Relaxed surfaces of AgFeO2 (P63/mmc)

Miller indices refer to the conventional cell with roughly a = 3.0 Å, c = 12.5 Å. A slab's termination, or an adsorbate's site, needn't be the most stable one. Unless it was free, the lattice is the bulk crystal's, which may come from another functional.

A (10-10) slab with OH added as an adsorbate (16 Ag, 16 Fe, 1 H and 33 O atoms, net moment 1 μB), relaxed in r2SCAN with the first 32 atoms held:
66
Lattice="6.094 0 0 0 12.4178 0 0 0 23.9867" pbc="T T F"
O 1.556 7.222 6.025
O 4.603 7.222 6.025
Ag 1.553 9.313 5.994
Ag 4.6 9.313 5.994
O 1.556 11.405 6.025
O 4.603 11.405 6.025
Fe 0.028 6.455 6.864
Fe 3.075 6.455 6.864
Fe 0.028 12.172 6.864
Fe 3.075 12.172 6.864
O 1.516 1.011 7.621
O 4.563 1.011 7.621
O 1.516 5.198 7.621
O 4.563 5.198 7.621
Ag 1.512 3.104 7.696
Ag 4.559 3.104 7.696
O 3.037 7.235 8.636
O 6.084 7.235 8.636
Ag 3.045 9.313 8.637
Ag 6.092 9.313 8.637
O 3.037 11.392 8.636
O 6.084 11.392 8.636
Fe 1.524 0.107 9.42
Fe 4.571 0.107 9.42
Fe 1.524 6.102 9.42
Fe 4.571 6.102 9.42
O 3.04 1.021 10.31
O 6.087 1.021 10.31
Ag 0.001 3.104 10.295
Ag 3.048 3.104 10.295
O 3.04 5.188 10.31
O 6.087 5.188 10.31
O 1.535 7.232 11.144
O 4.573 7.251 11.169
Ag 1.521 9.32 11.225
Ag 4.571 9.331 11.223
O 1.532 11.412 11.206
O 4.579 11.416 11.212
Fe 0.004 6.29 12.038
Fe 3.061 6.283 12.046
Fe 0.001 12.348 12.085
Fe 3.053 12.349 12.082
O 1.536 1.074 12.83
O 4.584 1.127 12.826
Ag 1.527 3.139 12.833
O 1.536 5.195 12.825
Ag 4.572 3.235 12.887
O 4.572 5.336 12.969
O 0.155 7.273 13.78
O 2.852 7.281 13.784
Ag 0.017 9.398 13.882
Ag 3.037 9.402 13.861
O 0.003 11.514 13.911
O 3.067 11.515 13.913
Fe 1.503 0.365 14.631
Fe 4.549 0.385 14.616
Fe 1.519 6.189 14.556
Fe 4.571 6.335 14.798
O 3.02 1.192 15.427
O 6.069 1.18 15.436
Ag 0.026 3.274 15.432
Ag 3.008 3.292 15.444
O 0.126 5.367 15.394
O 2.932 5.397 15.42
O 4.645 7.954 15.786
H 4.037 8.026 16.53

A (10-10) slab (16 Ag, 16 Fe and 32 O atoms), relaxed in r2SCAN with the first 32 atoms held:
64
Lattice="6.094 0 0 0 12.4178 0 0 0 23.9867" pbc="T T F"
O 1.556 7.222 6.025
O 4.603 7.222 6.025
Ag 1.553 9.313 5.994
Ag 4.6 9.313 5.994
O 1.556 11.405 6.025
O 4.603 11.405 6.025
Fe 0.028 6.455 6.864
Fe 3.075 6.455 6.864
Fe 0.028 12.172 6.864
Fe 3.075 12.172 6.864
O 1.516 1.011 7.621
O 4.563 1.011 7.621
O 1.516 5.198 7.621
O 4.563 5.198 7.621
Ag 1.512 3.104 7.696
Ag 4.559 3.104 7.696
O 3.037 7.235 8.636
O 6.084 7.235 8.636
Ag 3.045 9.313 8.637
Ag 6.092 9.313 8.637
O 3.037 11.392 8.636
O 6.084 11.392 8.636
Fe 1.524 0.107 9.42
Fe 4.571 0.107 9.42
Fe 1.524 6.102 9.42
Fe 4.571 6.102 9.42
O 3.04 1.021 10.31
O 6.087 1.021 10.31
Ag 0.001 3.104 10.295
Ag 3.048 3.104 10.295
O 3.04 5.188 10.31
O 6.087 5.188 10.31
O 1.531 7.23 11.178
O 4.578 7.23 11.177
Ag 1.524 9.315 11.196
Ag 4.571 9.315 11.196
O 1.531 11.4 11.179
O 4.579 11.399 11.179
Fe 3.046 6.317 12.067
Fe 6.092 6.318 12.066
Fe 0.001 12.313 12.068
Fe 3.048 12.313 12.067
O 1.535 1.029 12.853
O 4.582 1.03 12.852
Ag 1.527 3.107 12.855
Ag 4.573 3.107 12.855
O 1.535 5.185 12.853
O 4.582 5.185 12.853
Ag 0.014 9.316 13.791
Ag 3.062 9.317 13.791
O 0.011 7.222 13.864
O 3.061 7.223 13.864
O 0.009 11.411 13.867
O 3.056 11.411 13.867
Fe 4.543 0.25 14.624
Fe 1.496 0.25 14.625
Fe 1.491 5.962 14.624
Fe 4.539 5.969 14.623
O 3.015 1.014 15.466
O 6.061 1.016 15.464
Ag 3.016 3.108 15.493
Ag 6.062 3.109 15.494
O 3.01 5.201 15.463
O 6.056 5.202 15.465

A (10-10) slab (16 Ag, 16 Fe and 32 O atoms), relaxed in HSE06+D4 with the first 32 atoms held:
64
Lattice="6.094 0 0 0 12.4178 0 0 0 23.9867" pbc="T T F"
O 1.556 7.222 6.025
O 4.603 7.222 6.025
Ag 1.553 9.313 5.994
Ag 4.6 9.313 5.994
O 1.556 11.405 6.025
O 4.603 11.405 6.025
Fe 0.028 6.455 6.864
Fe 3.075 6.455 6.864
Fe 0.028 12.172 6.864
Fe 3.075 12.172 6.864
O 1.516 1.011 7.621
O 4.563 1.011 7.621
O 1.516 5.198 7.621
O 4.563 5.198 7.621
Ag 1.512 3.104 7.696
Ag 4.559 3.104 7.696
O 3.037 7.235 8.636
O 6.084 7.235 8.636
Ag 3.045 9.313 8.637
Ag 6.092 9.313 8.637
O 3.037 11.392 8.636
O 6.084 11.392 8.636
Fe 1.524 0.107 9.42
Fe 4.571 0.107 9.42
Fe 1.524 6.102 9.42
Fe 4.571 6.102 9.42
O 3.04 1.021 10.31
O 6.087 1.021 10.31
Ag 0.001 3.104 10.295
Ag 3.048 3.104 10.295
O 3.04 5.188 10.31
O 6.087 5.188 10.31
O 1.528 7.232 11.173
O 4.575 7.232 11.173
Ag 1.522 9.313 11.188
Ag 4.569 9.313 11.188
O 1.528 11.395 11.173
O 4.575 11.395 11.173
Fe 3.046 6.308 12.052
Fe 6.093 6.308 12.052
Fe 3.046 12.319 12.052
Fe 6.093 12.319 12.052
O 1.53 1.03 12.83
O 4.577 1.03 12.83
Ag 1.524 3.104 12.839
Ag 4.571 3.104 12.839
O 1.53 5.178 12.83
O 4.577 5.178 12.83
O 0.01 7.215 13.845
O 3.057 7.215 13.845
Ag 0.014 9.313 13.807
Ag 3.061 9.313 13.807
O 0.01 11.412 13.845
O 3.057 11.412 13.845
Fe 1.501 0.246 14.593
Fe 4.548 0.246 14.593
Fe 1.501 5.963 14.593
Fe 4.548 5.963 14.593
O 3.021 1.013 15.434
O 6.068 1.013 15.434
O 3.021 5.195 15.434
O 6.068 5.195 15.434
Ag 3.023 3.104 15.502
Ag 6.07 3.104 15.502

A (10-10) slab with OH added as an adsorbate (16 Ag, 16 Fe, 1 H and 33 O atoms, net moment 1 μB), relaxed in HSE06+D4 with the first 32 atoms held:
66
Lattice="6.094 0 0 0 12.4178 0 0 0 23.9867" pbc="T T F"
O 1.556 7.222 6.025
O 4.603 7.222 6.025
Ag 1.553 9.313 5.994
Ag 4.6 9.313 5.994
O 1.556 11.405 6.025
O 4.603 11.405 6.025
Fe 0.028 6.455 6.864
Fe 3.075 6.455 6.864
Fe 0.028 12.172 6.864
Fe 3.075 12.172 6.864
O 1.516 1.011 7.621
O 4.563 1.011 7.621
O 1.516 5.198 7.621
O 4.563 5.198 7.621
Ag 1.512 3.104 7.696
Ag 4.559 3.104 7.696
O 3.037 7.235 8.636
O 6.084 7.235 8.636
Ag 3.045 9.313 8.637
Ag 6.092 9.313 8.637
O 3.037 11.392 8.636
O 6.084 11.392 8.636
Fe 1.524 0.107 9.42
Fe 4.571 0.107 9.42
Fe 1.524 6.102 9.42
Fe 4.571 6.102 9.42
O 3.04 1.021 10.31
O 6.087 1.021 10.31
Ag 0.001 3.104 10.295
Ag 3.048 3.104 10.295
O 3.04 5.188 10.31
O 6.087 5.188 10.31
O 1.528 7.236 11.13
O 4.57 7.256 11.161
Ag 1.521 9.322 11.214
Ag 4.569 9.335 11.214
O 1.529 11.413 11.196
O 4.575 11.417 11.202
Fe 0.003 6.289 12.02
Fe 3.059 6.285 12.027
Fe 0.002 12.364 12.063
Fe 3.054 12.366 12.061
O 1.531 1.085 12.805
O 4.579 1.135 12.802
Ag 1.525 3.145 12.824
O 1.531 5.199 12.812
Ag 4.572 3.242 12.872
O 4.574 5.34 12.948
O 0.167 7.275 13.766
O 2.852 7.281 13.768
Ag 0.019 9.411 13.904
Ag 3.038 9.412 13.884
O 0 11.53 13.887
O 3.061 11.531 13.89
Fe 1.519 6.182 14.524
Fe 1.513 0.372 14.595
Fe 4.559 0.392 14.582
Fe 4.571 6.346 14.757
O 3.033 1.206 15.394
O 6.083 1.191 15.404
O 0.136 5.369 15.362
O 2.925 5.402 15.391
Ag 0.033 3.278 15.455
Ag 3.012 3.298 15.464
O 4.649 7.941 15.777
H 4.095 7.991 16.557

A (0001) slab (8 Ag, 8 Fe and 16 O atoms, net moment 0.6 μB), relaxed in r2SCAN+U:
32
Lattice="3.0368 0 0 0 10.5641 0 0 0 26.8481" pbc="T T F"
Ag 1.518 0.474 7.651
Ag 0 8.594 7.687
O 0 1.448 9.244
O 1.518 4.186 9.241
O 0 6.937 9.298
O 1.518 9.461 9.442
Fe 0 5.078 10.087
Fe 1.518 2.481 10.188
Fe 1.518 7.667 10.413
Fe 0 10.379 10.509
O 0 3.308 11.241
O 1.518 5.896 11.282
O 1.518 0.727 11.428
O 0 8.593 11.47
Ag 0 3.291 13.301
Ag 1.518 5.943 13.343
Ag 1.518 0.661 13.505
Ag 0 8.573 13.547
O 0 3.311 15.379
O 1.518 6.009 15.42
O 1.518 0.614 15.566
O 0 8.59 15.607
Fe 0 5.097 16.339
Fe 1.518 2.385 16.435
Fe 1.518 7.764 16.661
Fe 0 10.36 16.761
O 1.518 4.179 17.406
O 0 1.655 17.55
O 0 6.73 17.604
O 1.518 9.468 17.607
Ag 0 3.312 19.161
Ag 1.518 5.756 19.197

A (10-10) slab (8 Ag, 8 Fe and 16 O atoms), relaxed in r2SCAN+U:
32
Lattice="3.0368 0 0 0 12.4481 0 0 0 24.0974" pbc="T T F"
Ag 1.518 9.335 7.243
O 1.518 7.25 7.275
O 1.518 11.419 7.275
Fe 0 6.429 8.134
Fe 0 12.241 8.133
O 1.518 1.015 8.896
O 1.518 5.208 8.897
Ag 1.518 3.111 8.989
O 0 7.254 9.912
Ag 0 9.335 9.888
O 0 11.417 9.912
Fe 1.518 0.071 10.716
Fe 1.518 6.152 10.716
O 0 1.025 11.622
Ag 0 3.112 11.613
O 0 5.198 11.623
O 1.518 7.25 12.475
Ag 1.518 9.336 12.484
O 1.518 11.422 12.475
Fe 0 6.295 13.382
Fe 0 12.376 13.381
O 1.518 1.03 14.185
Ag 1.518 3.111 14.209
O 1.518 5.193 14.185
Ag 0 9.335 15.108
O 0 7.239 15.202
O 0 11.432 15.201
Fe 1.518 0.205 15.964
Fe 1.518 6.017 15.964
O 0 1.026 16.823
O 0 5.195 16.822
Ag 0 3.111 16.855

A (11-28) slab (40 Ag, 40 Fe and 80 O atoms), relaxed in r2SCAN+U:
160
Lattice="10.5641 0 0 0 17.3927 0 0 0 24.9267" pbc="T T F"
O 5.261 8.597 7.254
O 10.543 8.597 7.253
O 0.032 17.311 7.276
O 5.315 17.311 7.276
Ag 1.44 1.777 7.774
Ag 6.722 1.776 7.773
Ag 3.831 10.47 7.778
Ag 9.113 10.469 7.777
O 4.231 5.039 7.913
O 9.513 5.039 7.913
Fe 4.853 6.947 7.918
Fe 10.135 6.947 7.918
O 1.052 13.736 7.899
O 6.333 13.737 7.899
Fe 0.431 15.643 7.923
Fe 5.714 15.644 7.923
O 3.087 7.316 8.496
O 8.369 7.316 8.496
O 2.2 16.022 8.494
O 7.483 16.022 8.494
Ag 4.268 1.078 8.668
Ag 9.55 1.078 8.668
Ag 1.006 9.757 8.654
Ag 6.288 9.758 8.654
Fe 2.573 5.5 8.83
Fe 7.855 5.499 8.83
Fe 2.72 14.196 8.819
Fe 8.002 14.196 8.819
O 1.675 3.706 8.925
O 6.956 3.705 8.925
O 3.623 12.404 8.934
O 8.905 12.404 8.934
O 4.528 14.948 9.334
O 9.81 14.947 9.333
O 0.74 6.251 9.354
O 6.022 6.251 9.354
Fe 5.178 4.407 9.559
Fe 10.46 4.407 9.559
Fe 0.118 13.094 9.559
Fe 5.4 13.095 9.559
Ag 1.918 0.05 9.925
Ag 7.2 0.05 9.925
Ag 3.355 8.745 9.929
Ag 8.637 8.745 9.929
O 4.281 2.667 10.077
O 9.564 2.667 10.076
O 0.995 11.34 10.063
O 6.277 11.34 10.063
O 3.445 5.16 10.537
O 8.727 5.159 10.537
O 1.836 13.854 10.522
O 7.118 13.854 10.522
Fe 2.554 3.369 10.825
Fe 7.836 3.369 10.825
Fe 2.723 12.06 10.815
Fe 8.005 12.06 10.815
Ag 0.78 7.718 10.867
Ag 6.062 7.718 10.867
Ag 4.496 16.421 10.855
Ag 9.778 16.42 10.855
O 1.729 1.598 11.243
O 7.011 1.598 11.242
O 3.559 10.294 11.25
O 8.841 10.294 11.25
O 0.801 4.131 11.469
O 6.084 4.131 11.469
O 4.477 12.819 11.458
O 9.759 12.818 11.458
Fe 5.242 2.352 11.873
Fe 10.524 2.351 11.873
Fe 0.048 11.045 11.871
Fe 5.33 11.045 11.871
Ag 3.439 6.673 12.006
Ag 8.721 6.673 12.005
Ag 1.838 15.367 11.993
Ag 7.12 15.367 11.993
O 4.42 0.546 12.298
O 9.702 0.546 12.297
O 0.856 9.236 12.301
O 6.138 9.236 12.301
O 3.503 3.061 12.629
O 8.785 3.06 12.629
O 1.785 11.764 12.625
O 7.067 11.764 12.625
Ag 0.803 5.633 12.934
Ag 6.085 5.633 12.934
Ag 4.484 14.327 12.921
Ag 9.766 14.326 12.921
Fe 2.681 1.256 13.054
Fe 7.963 1.255 13.054
Fe 2.593 9.955 13.056
Fe 7.875 9.954 13.056
O 3.446 8.181 13.469
O 8.728 8.181 13.469
O 1.84 16.869 13.458
O 7.122 16.869 13.458
O 0.912 2.009 13.684
O 6.194 2.009 13.684
O 4.364 10.706 13.677
O 9.646 10.706 13.677
Fe 0.088 0.238 14.102
Fe 5.37 0.238 14.102
Ag 3.427 4.579 14.072
Ag 8.709 4.579 14.071
Fe 5.2 8.94 14.112
Fe 10.482 8.94 14.112
Ag 1.861 13.282 14.06
Ag 7.143 13.282 14.06
O 0.805 7.146 14.405
O 6.087 7.146 14.405
O 4.478 15.841 14.39
O 9.76 15.84 14.39
O 3.641 0.94 14.851
O 8.924 0.94 14.85
O 1.646 9.66 14.864
O 6.928 9.66 14.864
Ag 0.723 3.557 15.001
Ag 6.005 3.557 15.002
Ag 4.568 12.255 14.998
Ag 9.85 12.255 14.997
Fe 2.523 7.905 15.368
Fe 7.805 7.905 15.367
Fe 2.745 16.593 15.368
Fe 8.027 16.593 15.368
O 3.396 6.053 15.594
O 8.678 6.052 15.593
O 1.901 14.748 15.572
O 7.183 14.748 15.572
O 4.3 8.596 15.993
O 9.582 8.595 15.992
O 0.967 17.294 16.002
O 6.249 17.294 16.002
Fe 5.203 6.804 16.108
Fe 10.485 6.803 16.108
Fe 0.068 15.5 16.096
Fe 5.35 15.5 16.096
Ag 3.655 2.529 16.259
Ag 8.937 2.529 16.259
Ag 1.635 11.242 16.273
Ag 6.917 11.242 16.273
O 0.441 4.977 16.433
O 5.722 4.977 16.433
O 4.836 13.684 16.431
O 10.118 13.684 16.431
Fe 2.21 5.357 17.004
Fe 7.492 5.356 17.003
O 1.589 7.263 17.028
O 6.872 7.263 17.028
Fe 3.07 14.053 17.009
Fe 8.352 14.053 17.009
O 3.692 15.961 17.014
O 8.974 15.961 17.013
Ag 4.092 10.531 17.15
Ag 9.374 10.53 17.149
Ag 1.201 1.83 17.153
Ag 6.484 1.831 17.153
O 2.609 3.689 17.651
O 7.89 3.688 17.651
O 2.662 12.403 17.673
O 7.944 12.402 17.673

A (10-18) slab (16 Ag, 16 Fe and 32 O atoms, net moment 0.5 μB), relaxed in r2SCAN+U:
64
Lattice="3.0368 0 0 0 24.5225 0 0 0 24.6793" pbc="T T F"
O 0 12.425 7.259
Ag 1.518 8.064 7.612
O 1.518 0.88 7.805
Fe 1.518 11.352 7.775
O 1.518 21.838 7.778
O 0 9.952 7.939
Fe 1.518 23.566 8.207
Ag 0 18.849 8.273
Ag 0 5.935 8.497
O 1.518 14.864 8.457
Fe 0 13.701 8.826
Fe 0 1.497 8.961
O 0 3.469 9.033
O 1.518 12.358 9.447
O 0 23.877 9.359
Ag 1.518 20.815 9.526
O 0 17.28 9.725
Ag 0 9.01 9.871
Fe 1.518 15.942 10.097
Fe 1.518 3.629 10.347
O 1.518 5.682 10.329
O 1.518 1.645 10.389
O 0 14.703 10.681
Ag 0 22.82 11.115
Ag 1.518 11.302 11.213
O 1.518 19.6 11.223
Fe 0 18.264 11.526
O 0 3.934 11.709
Fe 0 5.94 11.671
O 0 7.975 11.675
O 1.518 17.004 11.874
Ag 1.518 0.585 12.216
Ag 0 13.575 12.464
O 0 21.679 12.805
O 1.518 6.185 13.004
Fe 1.518 8.221 13.009
O 1.518 10.226 12.971
Fe 1.518 20.419 13.153
Ag 0 2.859 13.467
O 0 19.083 13.456
Ag 1.518 15.862 13.564
O 1.518 23.98 13.998
O 0 8.478 14.35
Fe 0 10.531 14.332
O 0 12.515 14.29
Fe 0 22.741 14.582
Ag 1.518 5.15 14.808
O 1.518 21.403 14.954
O 0 1.802 15.232
Ag 0 17.867 15.154
O 1.518 14.806 15.321
O 1.518 10.691 15.647
Fe 1.518 12.663 15.719
Fe 1.518 0.46 15.853
Ag 1.518 8.225 16.183
O 0 23.819 16.222
Ag 1.518 19.834 16.406
Fe 0 15.117 16.473
O 1.518 4.208 16.74
Fe 0 2.808 16.904
O 0 13.28 16.874
O 0 16.845 16.901
Ag 0 6.096 17.068
O 1.518 1.735 17.42

A (10-16) slab (32 Ag, 32 Fe and 64 O atoms), relaxed in r2SCAN+U:
128
Lattice="3.0368 0 0 0 40.3016 0 0 0 26.3802" pbc="T T F"
O 0 31.974 6.964
O 0 18.071 7.286
O 0 21.73 7.322
Fe 1.518 30.747 7.32
O 0 29.459 7.421
Ag 1.518 36.061 7.485
O 0 39.237 7.516
O 0 11.187 7.678
Ag 1.518 15.108 7.687
Fe 0 19.819 7.67
Ag 1.518 26.071 7.665
O 0 2.545 8.102
O 0 8.633 8.094
Fe 1.518 9.988 8.061
Fe 0 0.597 8.161
Ag 1.518 6.422 8.387
Fe 1.518 22.222 8.515
O 1.518 34.205 8.553
O 1.518 24.215 8.747
Fe 0 32.875 8.688
O 1.518 20.154 8.834
Ag 0 28.036 8.861
Ag 0 16.986 9.002
Ag 0 37.824 8.967
O 1.518 13.479 9.097
O 1.518 31.559 9.126
O 1.518 0.752 9.367
Fe 1.518 2.836 9.363
Fe 0 12.175 9.367
O 1.518 4.796 9.839
O 1.518 10.866 9.855
O 0 22.382 9.965
Ag 0 7.973 10.107
Fe 0 24.342 10.124
O 0 26.468 10.269
O 0 36.223 10.35
Ag 1.518 19.02 10.525
Fe 1.518 34.817 10.522
O 0 15.657 10.639
Ag 1.518 30.086 10.561
O 0 33.528 10.713
O 0 2.791 10.816
Ag 1.518 39.608 10.805
Fe 1.518 14.301 10.985
Fe 0 4.705 11.238
O 0 13.024 11.321
O 1.518 24.519 11.469
Fe 1.518 26.544 11.643
O 0 6.707 11.742
Ag 1.518 9.879 11.694
Ag 0 21.273 11.747
O 1.518 28.563 11.959
O 1.518 17.788 12.135
Ag 0 32.083 12.235
O 1.518 38.103 12.165
Fe 0 36.771 12.316
Ag 0 1.357 12.364
Fe 0 16.493 12.491
O 1.518 35.43 12.485
O 1.518 4.682 12.625
O 1.518 15.184 12.849
O 0 26.615 12.976
Fe 1.518 6.659 13.064
Ag 0 11.944 13.139
Ag 1.518 23.362 13.241
Fe 0 28.647 13.316
O 1.518 8.691 13.404
O 0 20.122 13.531
O 0 30.624 13.756
Fe 1.518 18.813 13.89
O 0 40.178 13.895
Ag 1.518 33.949 14.016
Ag 1.518 3.223 14.145
Fe 1.518 38.837 14.064
O 0 17.518 14.245
O 0 37.505 14.216
O 0 6.744 14.422
Ag 1.518 14.034 14.633
O 1.518 28.599 14.638
Fe 0 8.762 14.737
Ag 0 25.427 14.687
O 0 10.788 14.912
O 1.518 22.282 15.059
Fe 1.518 30.601 15.142
Fe 0 21.005 15.396
O 1.518 32.515 15.564
Ag 0 36 15.576
O 1.518 1.778 15.668
O 1.518 19.649 15.741
Ag 0 5.22 15.819
Fe 0 0.489 15.858
Ag 0 16.286 15.855
O 1.518 39.385 16.031
O 1.518 8.838 16.112
Fe 1.518 10.965 16.256
Ag 1.518 27.334 16.273
O 1.518 12.924 16.416
O 0 24.441 16.525
O 0 30.51 16.541
Fe 1.518 23.131 17.014
Fe 0 32.47 17.017
O 0 34.555 17.013
O 0 3.748 17.254
O 0 21.827 17.283
Ag 1.518 18.32 17.378
Ag 1.518 37.784 17.414
Ag 1.518 7.27 17.519
O 0 15.152 17.546
O 0 11.091 17.633
Fe 1.518 2.431 17.692
O 0 1.102 17.827
Fe 0 13.085 17.865
Ag 0 28.884 17.993
Fe 1.518 34.709 18.219
Fe 0 25.319 18.319
O 1.518 26.673 18.286
O 1.518 32.762 18.278
Ag 0 9.235 18.716
Fe 1.518 15.488 18.711
Ag 0 20.198 18.693
O 1.518 24.119 18.702
O 1.518 36.371 18.865
Ag 0 39.547 18.895
O 1.518 5.847 18.96
Fe 0 4.559 19.061
O 1.518 13.577 19.058
O 1.518 17.235 19.095
O 1.518 3.332 19.417

A (10-18) slab (16 Ag, 16 Fe and 32 O atoms, net moment 0.8 μB), relaxed in r2SCAN+U:
64
Lattice="3.0368 0 0 0 24.5225 0 0 0 25.5717" pbc="T T F"
Ag 0 3.343 7.74
O 1.518 23.471 7.886
O 0 9.021 8.139
O 0 12.551 8.104
Ag 1.518 5.577 8.452
Fe 0 10.735 8.482
Fe 0 22.391 8.481
O 1.518 21.072 8.735
O 0 1.473 8.941
Fe 1.518 13.176 9.319
Ag 0 18.825 9.279
Fe 1.518 0.252 9.408
O 1.518 15.09 9.46
O 1.518 10.997 9.61
Ag 0 7.668 9.667
O 1.518 3.871 10.029
O 0 23.532 10.1
Fe 0 2.593 10.637
O 0 13.277 10.704
Fe 0 15.347 10.698
Ag 1.518 20.59 10.787
O 0 17.398 10.916
O 1.518 1.377 11.196
Ag 1.518 9.744 11.237
O 0 6.336 11.294
Fe 1.518 5.041 11.703
Ag 0 22.737 12.042
O 1.518 15.497 12.121
O 0 3.809 12.224
Fe 1.518 17.487 12.275
Ag 0 12.055 12.394
O 1.518 19.511 12.55
O 1.518 8.467 12.822
Ag 1.518 0.488 13.123
Fe 0 7.228 13.275
O 1.518 5.924 13.566
O 0 17.647 13.662
Ag 1.518 14.206 13.756
Fe 0 19.728 13.873
O 0 21.74 13.873
Ag 0 2.885 14.046
O 0 10.805 14.075
Fe 1.518 9.572 14.534
O 0 8.204 15.022
O 1.518 24.086 15.004
O 1.518 19.944 15.21
Ag 0 16.332 15.255
Fe 1.518 22.02 15.251
O 1.518 12.977 15.443
Ag 1.518 5.013 15.485
O 0 1.982 15.891
Fe 0 11.642 16.046
O 1.518 10.401 16.308
O 0 22.393 16.427
Fe 0 24.331 16.382
Ag 1.518 18.266 16.533
Ag 1.518 7.752 16.809
O 0 15.204 16.949
Fe 1.518 2.276 17.025
Fe 1.518 13.936 17.147
O 1.518 0.472 17.539
O 1.518 4.055 17.476
O 0 12.81 17.666
Ag 0 5.706 17.856

A (10-18) slab (16 Ag, 16 Fe and 32 O atoms, net moment 0.5 μB), relaxed in r2SCAN+U:
64
Lattice="3.0368 0 0 0 24.5225 0 0 0 25.5717" pbc="T T F"
Ag 0 3.427 7.771
O 1.518 23.654 7.88
O 0 12.386 8.103
O 0 8.812 8.186
Fe 0 22.544 8.437
Ag 1.518 5.638 8.529
Fe 0 10.545 8.545
O 1.518 21.22 8.643
O 0 1.607 9.01
Ag 0 18.854 9.134
Fe 1.518 13.014 9.266
O 1.518 14.94 9.321
Fe 1.518 0.37 9.443
O 1.518 10.874 9.686
Ag 0 7.637 9.834
O 0 23.634 10.096
O 1.518 3.992 10.172
Fe 0 15.269 10.528
Ag 1.518 20.613 10.64
Fe 0 2.698 10.723
O 0 13.195 10.661
O 0 17.336 10.684
O 1.518 1.457 11.255
Ag 1.518 9.71 11.372
O 0 6.403 11.523
Fe 1.518 5.102 11.884
O 1.518 15.463 11.94
Fe 1.518 17.456 12.045
Ag 0 22.725 11.981
O 0 3.854 12.367
Ag 0 12.059 12.406
O 1.518 19.479 12.358
O 1.518 8.531 13.033
Ag 1.518 0.45 13.122
O 0 17.607 13.414
Fe 0 7.292 13.475
Ag 1.518 14.278 13.645
Fe 0 19.653 13.701
O 1.518 5.977 13.766
O 0 21.652 13.757
Ag 0 2.802 14.115
O 0 10.903 14.155
Fe 1.518 9.693 14.718
O 1.518 23.967 14.959
Ag 0 16.393 15.074
O 1.518 19.817 15.052
O 0 8.317 15.23
Fe 1.518 21.889 15.154
O 1.518 13.207 15.429
Ag 1.518 4.87 15.575
O 0 1.824 15.918
Fe 0 11.878 16.072
O 0 22.238 16.348
Fe 0 24.159 16.349
O 1.518 10.676 16.378
Ag 1.518 18.226 16.491
Ag 1.518 7.52 16.824
O 0 15.497 16.922
Fe 1.518 2.09 17.061
Fe 1.518 14.211 17.114
O 1.518 0.275 17.524
O 1.518 3.86 17.546
O 0 13.104 17.652
Ag 0 5.514 17.938
